Relaxed surfaces of Zn3N2 (Ia-3)

Miller indices refer to the conventional cell with roughly a = 9.7 Å. A slab's termination, or an adsorbate's site, needn't be the most stable one. Unless it was free, the lattice is the bulk crystal's, which may come from another functional.

A (111) slab (48 N and 72 Zn atoms), relaxed in RPBE:
120
Lattice="14.0606 0 0 7.0303 12.1768 0 0 0 21.6382" pbc="T T F"
N 0 0 6.322
Zn 13.308 1.563 6.974
Zn 20.114 10.743 6.974
Zn 8.76 12.047 6.974
Zn 3.594 2.078 7.47
Zn 10.464 2.074 7.47
Zn 11.606 4.67 7.506
Zn 18.274 7.716 7.506
Zn 7.033 8.025 7.47
Zn 12.301 11.968 7.506
Zn 7.049 2.143 7.55
Zn 5.362 5.001 7.55
Zn 8.68 5.033 7.55
Zn 15.645 7.047 7.612
Zn 12.341 7.281 7.612
Zn 14.196 10.025 7.612
Zn 14.395 4.217 7.694
Zn 10.515 9.778 7.694
Zn 17.271 10.358 7.694
N 3.421 0.012 7.788
N 5.279 3.034 7.789
N 12.34 2.957 7.788
N 8.794 3.055 7.789
N 7.018 6.088 7.789
N 13.939 6.086 7.816
N 15.881 9.029 7.816
N 5.33 9.208 7.788
N 12.362 9.239 7.816
N 7.083 0.004 7.942
N 10.593 0.082 7.859
N 1.805 2.962 7.859
N 3.492 6.041 7.942
N 10.516 6.132 7.942
N 8.693 9.133 7.859
Zn 8.869 0.391 8.885
Zn 2.935 4.301 8.885
Zn 9.288 7.485 8.885
Zn 11.681 0.221 9.418
Zn 1.381 1.95 9.418
Zn 8.029 10.006 9.418
Zn 5.424 2.916 9.835
Zn 8.823 3.239 9.835
Zn 6.844 6.022 9.835
Zn 14.005 6.171 9.896
Zn 15.774 9.044 9.896
Zn 12.402 9.139 9.896
Zn 12.394 3.188 10.045
Zn 10.901 5.753 10.045
Zn 17.689 6.564 10.045
Zn 19.163 9.139 10.045
Zn 10.625 12.026 10.045
Zn 13.592 12.037 10.045
N 15.793 7.022 10.672
N 12.246 7.165 10.672
N 14.143 10.166 10.672
N 8.65 0.97 10.821
N 5.165 1.111 10.817
N 10.515 3.918 10.817
N 7.03 4.059 10.819
N 14.061 4.059 10.819
N 3.545 4.2 10.821
N 8.895 7.006 10.821
N 5.41 7.148 10.817
N 10.545 10.147 10.819
N 17.576 10.147 10.819
N 1.815 0.953 10.966
N 12.328 1.095 10.966
N 6.948 10.129 10.966
Zn 10.433 1.554 11.593
Zn 3.16 2.365 11.593
Zn 15.727 4.929 11.594
Zn 7.499 8.258 11.593
Zn 10.466 8.269 11.594
Zn 15.988 11.156 11.594
Zn 14.116 1.947 11.742
Zn 8.689 11.155 11.742
Zn 19.377 11.251 11.742
Zn 7.217 2.096 11.803
Zn 5.237 4.879 11.803
Zn 8.637 5.202 11.803
Zn 12.68 6.168 12.22
Zn 16.44 7.897 12.22
Zn 13.062 10.289 12.22
Zn 4.773 0.633 12.753
Zn 11.126 3.817 12.753
Zn 5.192 7.727 12.753
N 3.544 1.986 13.696
N 10.569 2.077 13.696
N 6.978 8.114 13.696
N 7.043 2.03 13.849
N 14.182 2.032 13.822
N 5.267 5.063 13.849
N 8.782 5.084 13.849
N 12.256 5.156 13.78
N 17.528 8.036 13.78
N 8.729 11.056 13.822
N 12.398 11.162 13.78
N 19.271 11.266 13.822
Zn 13.726 3.901 13.944
N 15.781 5.161 13.85
N 10.639 8.106 13.85
Zn 17.88 9.937 13.944
Zn 10.576 10.516 13.944
N 15.761 11.087 13.85
Zn 1.719 0.837 14.026
Zn 12.476 1.07 14.026
Zn 6.895 10.27 14.026
Zn 9.847 0.401 14.132
Zn 5.381 3.085 14.088
Zn 8.698 3.117 14.088
Zn 2.454 3.448 14.132
Zn 7.012 5.974 14.088
Zn 8.789 8.327 14.132
Zn 7.028 0.093 14.168
Zn 3.597 6.044 14.168
Zn 10.466 6.04 14.168
Zn 14.813 6.555 14.665
Zn 12.331 8.247 14.665
Zn 15.038 9.551 14.665
N 14.061 8.118 15.316

A (111) slab with H added as an adsorbate (1 H, 48 N and 72 Zn atoms), relaxed in RPBE with the first 62 atoms held:
121
Lattice="14.0606 0 0 7.0303 12.1768 0 0 0 21.6382" pbc="T T F"
N 0 0 5.072
Zn 13.308 1.563 5.724
Zn 20.114 10.743 5.724
Zn 8.76 12.047 5.724
Zn 3.594 2.078 6.22
Zn 10.464 2.074 6.22
Zn 7.033 8.025 6.22
Zn 7.049 2.143 6.3
Zn 11.606 4.67 6.256
Zn 5.362 5.001 6.3
Zn 8.68 5.033 6.3
Zn 18.274 7.716 6.256
Zn 12.301 11.968 6.256
Zn 14.395 4.217 6.444
Zn 15.645 7.047 6.362
Zn 12.341 7.281 6.362
Zn 10.515 9.778 6.444
Zn 14.196 10.025 6.362
Zn 17.271 10.358 6.444
N 3.421 0.012 6.538
N 5.279 3.034 6.539
N 12.34 2.957 6.538
N 8.794 3.055 6.539
N 7.018 6.088 6.539
N 5.33 9.208 6.538
N 10.593 0.082 6.609
N 1.805 2.962 6.609
N 13.939 6.086 6.566
N 15.881 9.029 6.566
N 8.693 9.133 6.609
N 12.362 9.239 6.566
N 7.083 0.004 6.692
N 3.492 6.041 6.692
N 10.516 6.132 6.692
Zn 8.869 0.391 7.635
Zn 2.935 4.301 7.635
Zn 9.288 7.485 7.635
Zn 11.681 0.221 8.168
Zn 1.381 1.95 8.168
Zn 8.029 10.006 8.168
Zn 5.424 2.916 8.585
Zn 8.823 3.239 8.585
Zn 6.844 6.022 8.585
Zn 14.005 6.171 8.646
Zn 15.774 9.044 8.646
Zn 12.402 9.139 8.646
Zn 12.394 3.188 8.795
Zn 10.901 5.753 8.795
Zn 17.689 6.564 8.795
Zn 19.163 9.139 8.795
Zn 10.625 12.026 8.795
Zn 13.592 12.037 8.795
N 15.793 7.022 9.422
N 12.246 7.165 9.422
N 14.143 10.166 9.422
N 8.65 0.97 9.571
N 7.03 4.059 9.569
N 14.061 4.059 9.569
N 3.545 4.2 9.571
N 8.895 7.007 9.571
N 10.545 10.147 9.569
N 17.576 10.147 9.569
N 5.175 1.108 9.605
N 10.515 3.9 9.557
N 5.404 7.125 9.596
N 1.826 0.866 9.654
N 12.256 1.03 9.74
N 6.952 10.14 9.734
Zn 10.4 1.6 10.343
Zn 3.069 2.344 10.349
Zn 15.826 5.008 10.304
Zn 10.44 8.219 10.341
Zn 7.516 8.268 10.345
Zn 15.878 11.138 10.335
Zn 14.07 1.436 10.42
Zn 7.263 2.125 10.489
Zn 5.229 4.949 10.538
Zn 8.573 5.198 10.525
Zn 8.724 11.07 10.505
Zn 19.196 11.189 10.528
Zn 12.452 10.519 10.7
Zn 16.552 8.009 10.881
Zn 12.792 6.925 11.298
Zn 10.973 3.905 11.513
Zn 5.233 7.809 11.517
Zn 4.998 1.092 11.631
Zn 13.746 3.885 11.579
N 12.276 5.171 12.315
N 3.319 1.758 12.447
N 14.04 2.081 12.392
N 7.026 8.238 12.445
N 10.467 2.088 12.463
N 10.582 8.096 12.494
N 17.54 8.06 12.537
N 15.711 11.08 12.525
N 6.958 1.949 12.565
N 8.729 5.028 12.574
N 15.976 5.102 12.578
N 5.366 5.236 12.605
N 8.628 11.039 12.635
Zn 1.452 0.885 12.727
N 12.36 11.062 12.664
N 19.112 11.378 12.652
Zn 9.946 0.281 12.831
Zn 12.358 1.266 12.809
Zn 8.705 3.045 12.844
Zn 7.12 6.224 12.844
Zn 10.218 6.24 12.759
Zn 8.878 8.917 12.764
Zn 15.027 9.348 12.774
Zn 6.692 10.309 12.832
Zn 2.552 3.388 12.925
Zn 5.828 3.443 12.928
Zn 3.629 6.089 12.935
N 13.806 7.933 12.896
Zn 17.877 9.909 12.859
Zn 10.496 11.348 12.939
Zn 14.058 12.141 12.919
Zn 12.179 9.03 13.099
Zn 14.78 6.382 13.173
H 12.391 5.08 13.335

A (111) slab (48 N and 72 Zn atoms), relaxed in RPBE with the first 62 atoms held:
120
Lattice="14.0606 0 0 7.0303 12.1768 0 0 0 21.6382" pbc="T T F"
N 0 0 5.072
Zn 13.308 1.563 5.724
Zn 20.114 10.743 5.724
Zn 8.76 12.047 5.724
Zn 3.594 2.078 6.22
Zn 10.464 2.074 6.22
Zn 7.033 8.025 6.22
Zn 7.049 2.143 6.3
Zn 11.606 4.67 6.256
Zn 5.362 5.001 6.3
Zn 8.68 5.033 6.3
Zn 18.274 7.716 6.256
Zn 12.301 11.968 6.256
Zn 14.395 4.217 6.444
Zn 15.645 7.047 6.362
Zn 12.341 7.281 6.362
Zn 10.515 9.778 6.444
Zn 14.196 10.025 6.362
Zn 17.271 10.358 6.444
N 3.421 0.012 6.538
N 5.279 3.034 6.539
N 12.34 2.957 6.538
N 8.794 3.055 6.539
N 7.018 6.088 6.539
N 5.33 9.208 6.538
N 10.593 0.082 6.609
N 1.805 2.962 6.609
N 13.939 6.086 6.566
N 15.881 9.029 6.566
N 8.693 9.133 6.609
N 12.362 9.239 6.566
N 7.083 0.004 6.692
N 3.492 6.041 6.692
N 10.516 6.132 6.692
Zn 8.869 0.391 7.635
Zn 2.935 4.301 7.635
Zn 9.288 7.485 7.635
Zn 11.681 0.221 8.168
Zn 1.381 1.95 8.168
Zn 8.029 10.006 8.168
Zn 5.424 2.916 8.585
Zn 8.823 3.239 8.585
Zn 6.844 6.022 8.585
Zn 14.005 6.171 8.646
Zn 15.774 9.044 8.646
Zn 12.402 9.139 8.646
Zn 12.394 3.188 8.795
Zn 10.901 5.753 8.795
Zn 17.689 6.564 8.795
Zn 19.163 9.139 8.795
Zn 10.625 12.026 8.795
Zn 13.592 12.037 8.795
N 15.793 7.022 9.422
N 12.246 7.165 9.422
N 14.143 10.166 9.422
N 8.65 0.97 9.571
N 7.03 4.059 9.569
N 14.061 4.059 9.569
N 3.545 4.2 9.571
N 8.895 7.007 9.571
N 10.545 10.147 9.569
N 17.576 10.147 9.569
N 5.172 1.109 9.577
N 10.515 3.904 9.559
N 5.412 7.153 9.561
N 1.87 0.882 9.657
N 12.305 1.052 9.724
N 6.94 10.122 9.722
Zn 15.808 4.987 10.32
Zn 7.455 8.233 10.343
Zn 10.436 8.271 10.328
Zn 14.136 1.429 10.449
Zn 10.417 1.549 10.369
Zn 3.141 2.373 10.356
Zn 15.974 11.145 10.377
Zn 8.77 11.006 10.498
Zn 19.277 11.182 10.519
Zn 7.187 2.068 10.559
Zn 5.252 4.842 10.556
Zn 8.62 5.196 10.552
Zn 12.556 6.321 11.045
Zn 16.426 7.894 10.991
Zn 13.086 10.289 10.989
Zn 4.731 0.621 11.525
Zn 11.021 3.82 11.544
Zn 5.173 7.633 11.525
Zn 13.716 3.87 11.688
N 3.477 2.005 12.415
N 14.249 2.018 12.436
N 6.955 8.093 12.448
N 10.557 2.033 12.465
N 12.279 5.122 12.481
N 15.795 5.136 12.501
N 12.385 11.155 12.532
N 6.976 2.023 12.6
N 8.789 5.042 12.597
N 5.266 5.052 12.588
N 17.521 7.997 12.55
N 10.621 8.09 12.626
N 8.734 10.958 12.578
N 15.712 11.07 12.588
N 19.243 11.297 12.613
Zn 1.771 0.724 12.724
Zn 10.597 10.443 12.739
Zn 12.493 1.174 12.802
Zn 5.269 3.062 12.829
Zn 2.041 3.273 12.848
Zn 7.015 5.929 12.848
Zn 17.977 9.849 12.778
Zn 6.866 10.254 12.77
Zn 7.033 0.086 12.92
Zn 9.933 0.288 12.871
Zn 8.643 3.066 12.852
Zn 3.542 5.936 12.88
Zn 10.474 6.012 12.911
Zn 8.765 8.302 12.884
Zn 14.673 6.416 13.313
Zn 12.315 8.237 13.442
Zn 15.064 9.465 13.352
N 14.062 8.041 14.006

A (111) slab with Cl added as an adsorbate (1 Cl, 48 N and 72 Zn atoms), relaxed in RPBE with the first 62 atoms held:
121
Lattice="14.0606 0 0 7.0303 12.1768 0 0 0 21.6382" pbc="T T F"
N 0 0 5.072
Zn 13.308 1.563 5.724
Zn 20.114 10.743 5.724
Zn 8.76 12.047 5.724
Zn 3.594 2.078 6.22
Zn 10.464 2.074 6.22
Zn 7.033 8.025 6.22
Zn 7.049 2.143 6.3
Zn 11.606 4.67 6.256
Zn 5.362 5.001 6.3
Zn 8.68 5.033 6.3
Zn 18.274 7.716 6.256
Zn 12.301 11.968 6.256
Zn 14.395 4.217 6.444
Zn 15.645 7.047 6.362
Zn 12.341 7.281 6.362
Zn 10.515 9.778 6.444
Zn 14.196 10.025 6.362
Zn 17.271 10.358 6.444
N 3.421 0.012 6.538
N 5.279 3.034 6.539
N 12.34 2.957 6.538
N 8.794 3.055 6.539
N 7.018 6.088 6.539
N 5.33 9.208 6.538
N 10.593 0.082 6.609
N 1.805 2.962 6.609
N 13.939 6.086 6.566
N 15.881 9.029 6.566
N 8.693 9.133 6.609
N 12.362 9.239 6.566
N 7.083 0.004 6.692
N 3.492 6.041 6.692
N 10.516 6.132 6.692
Zn 8.869 0.391 7.635
Zn 2.935 4.301 7.635
Zn 9.288 7.485 7.635
Zn 11.681 0.221 8.168
Zn 1.381 1.95 8.168
Zn 8.029 10.006 8.168
Zn 5.424 2.916 8.585
Zn 8.823 3.239 8.585
Zn 6.844 6.022 8.585
Zn 14.005 6.171 8.646
Zn 15.774 9.044 8.646
Zn 12.402 9.139 8.646
Zn 12.394 3.188 8.795
Zn 10.901 5.753 8.795
Zn 17.689 6.564 8.795
Zn 19.163 9.139 8.795
Zn 10.625 12.026 8.795
Zn 13.592 12.037 8.795
N 15.793 7.022 9.422
N 12.246 7.165 9.422
N 14.143 10.166 9.422
N 8.65 0.97 9.571
N 7.03 4.059 9.569
N 14.061 4.059 9.569
N 3.545 4.2 9.571
N 8.895 7.007 9.571
N 10.545 10.147 9.569
N 17.576 10.147 9.569
N 5.083 1.091 9.518
N 10.538 3.885 9.492
N 5.408 7.161 9.557
N 1.689 0.935 9.707
N 12.268 1.091 9.735
N 6.942 10.151 9.703
Zn 3.048 2.303 10.32
Zn 7.52 8.28 10.349
Zn 15.889 11.126 10.319
Zn 10.415 1.646 10.375
Zn 15.729 4.855 10.423
Zn 10.432 8.217 10.392
Zn 14.018 1.945 10.501
Zn 8.596 11.197 10.51
Zn 19.282 11.244 10.505
Zn 7.42 2.211 10.584
Zn 5.236 4.829 10.641
Zn 8.567 5.244 10.58
Zn 12.382 10.545 10.712
Zn 16.428 7.763 11.022
Zn 11.152 4.086 11.338
Zn 12.813 6.81 11.277
Zn 5.217 7.807 11.492
Zn 5.049 1.339 11.568
N 3.26 1.649 12.425
N 6.805 1.834 12.416
N 7.047 8.241 12.405
N 10.477 2.124 12.495
N 12.24 5.253 12.481
N 17.562 8.032 12.526
N 10.57 8.07 12.486
N 15.743 11.05 12.495
N 13.917 2.021 12.577
N 16.032 5.057 12.629
N 5.448 5.169 12.644
N 8.8 5.152 12.557
N 8.642 11.049 12.6
N 19.151 11.274 12.571
Zn 17.723 9.979 12.709
N 12.352 10.935 12.69
Zn 9.56 0.515 12.819
Zn 1.355 0.856 12.781
Zn 12.237 1.055 12.822
Zn 13.446 3.824 12.756
Zn 8.921 8.968 12.753
Zn 14.963 9.365 12.784
Zn 6.688 10.234 12.818
Zn 2.67 3.346 12.929
Zn 10.452 6.18 12.91
Zn 7.16 6.269 12.856
N 13.841 7.889 12.854
Zn 10.533 11.521 12.853
Zn 13.945 12.083 12.871
Zn 3.714 6.056 12.986
Zn 12.176 8.961 13.074
Zn 14.716 6.278 13.204
Zn 9.093 3.348 13.27
Zn 6.219 3.49 13.262
Cl 7.743 3.29 15.262

A (111) slab (48 N and 72 Zn atoms), relaxed in RPBE with the first 62 atoms held:
120
Lattice="14.0606 0 0 7.0303 12.1768 0 0 0 21.6382" pbc="T T F"
N 0 0 5.072
Zn 13.308 1.563 5.724
Zn 20.114 10.743 5.724
Zn 8.76 12.047 5.724
Zn 3.594 2.078 6.22
Zn 10.464 2.074 6.22
Zn 7.033 8.025 6.22
Zn 7.049 2.143 6.3
Zn 11.606 4.67 6.256
Zn 5.362 5.001 6.3
Zn 8.68 5.033 6.3
Zn 18.274 7.716 6.256
Zn 12.301 11.968 6.256
Zn 14.395 4.217 6.444
Zn 15.645 7.047 6.362
Zn 12.341 7.281 6.362
Zn 10.515 9.778 6.444
Zn 14.196 10.025 6.362
Zn 17.271 10.358 6.444
N 3.421 0.012 6.538
N 5.279 3.034 6.539
N 12.34 2.957 6.538
N 8.794 3.055 6.539
N 7.018 6.088 6.539
N 5.33 9.208 6.538
N 10.593 0.082 6.609
N 1.805 2.962 6.609
N 13.939 6.086 6.566
N 15.881 9.029 6.566
N 8.693 9.133 6.609
N 12.362 9.239 6.566
N 7.083 0.004 6.692
N 3.492 6.041 6.692
N 10.516 6.132 6.692
Zn 8.869 0.391 7.635
Zn 2.935 4.301 7.635
Zn 9.288 7.485 7.635
Zn 11.681 0.221 8.168
Zn 1.381 1.95 8.168
Zn 8.029 10.006 8.168
Zn 5.424 2.916 8.585
Zn 8.823 3.239 8.585
Zn 6.844 6.022 8.585
Zn 14.005 6.171 8.646
Zn 15.774 9.044 8.646
Zn 12.402 9.139 8.646
Zn 12.394 3.188 8.795
Zn 10.901 5.753 8.795
Zn 17.689 6.564 8.795
Zn 19.163 9.139 8.795
Zn 10.625 12.026 8.795
Zn 13.592 12.037 8.795
N 15.793 7.022 9.422
N 12.246 7.165 9.422
N 14.143 10.166 9.422
N 8.65 0.97 9.571
N 7.03 4.059 9.569
N 14.061 4.059 9.569
N 3.545 4.2 9.571
N 8.895 7.007 9.571
N 10.545 10.147 9.569
N 17.576 10.147 9.569
N 5.087 1.058 9.565
N 10.526 3.935 9.597
N 5.4 7.138 9.577
N 1.694 0.928 9.706
N 12.263 1.11 9.729
N 6.952 10.137 9.713
Zn 3.05 2.311 10.342
Zn 7.533 8.27 10.342
Zn 15.967 11.194 10.34
Zn 10.473 8.158 10.417
Zn 10.498 1.895 10.459
Zn 15.791 4.85 10.456
Zn 8.631 11.158 10.52
Zn 19.26 11.224 10.489
Zn 14.016 1.741 10.56
Zn 7.399 2.178 10.584
Zn 5.263 4.9 10.561
Zn 8.834 5.17 10.555
Zn 13.687 8.013 10.638
Zn 12.196 10.677 10.703
Zn 12.691 4.93 10.795
Zn 16.499 7.732 11.037
Zn 5.263 7.724 11.537
Zn 4.991 1.241 11.648
N 3.252 1.794 12.413
N 7.078 8.163 12.42
N 6.788 1.827 12.458
N 10.653 8.038 12.482
N 15.726 11.114 12.538
N 13.982 1.861 12.635
N 10.621 1.979 12.598
N 5.443 5.24 12.624
N 8.929 5.212 12.598
N 15.962 5.18 12.566
N 14.019 8.004 12.619
N 17.598 8.006 12.56
N 8.653 10.986 12.624
N 19.23 11.163 12.557
N 12.478 5.186 12.749
Zn 17.85 9.898 12.736
N 12.343 10.956 12.697
Zn 1.54 0.824 12.826
Zn 10.723 6.114 12.803
Zn 8.93 8.725 12.774
Zn 6.787 10.172 12.823
Zn 9.597 0.492 12.933
Zn 12.322 0.877 12.877
Zn 2.531 3.448 12.852
Zn 6.053 3.483 12.929
Zn 9.592 3.502 12.856
Zn 7.234 6.182 12.852
Zn 12.298 8.917 12.935
Zn 15.215 9.37 12.931
Zn 13.954 12.066 12.889
Zn 13.163 3.474 13.019
Zn 3.644 6.027 12.998
Zn 14.267 6.092 12.951
Zn 10.499 11.167 12.963
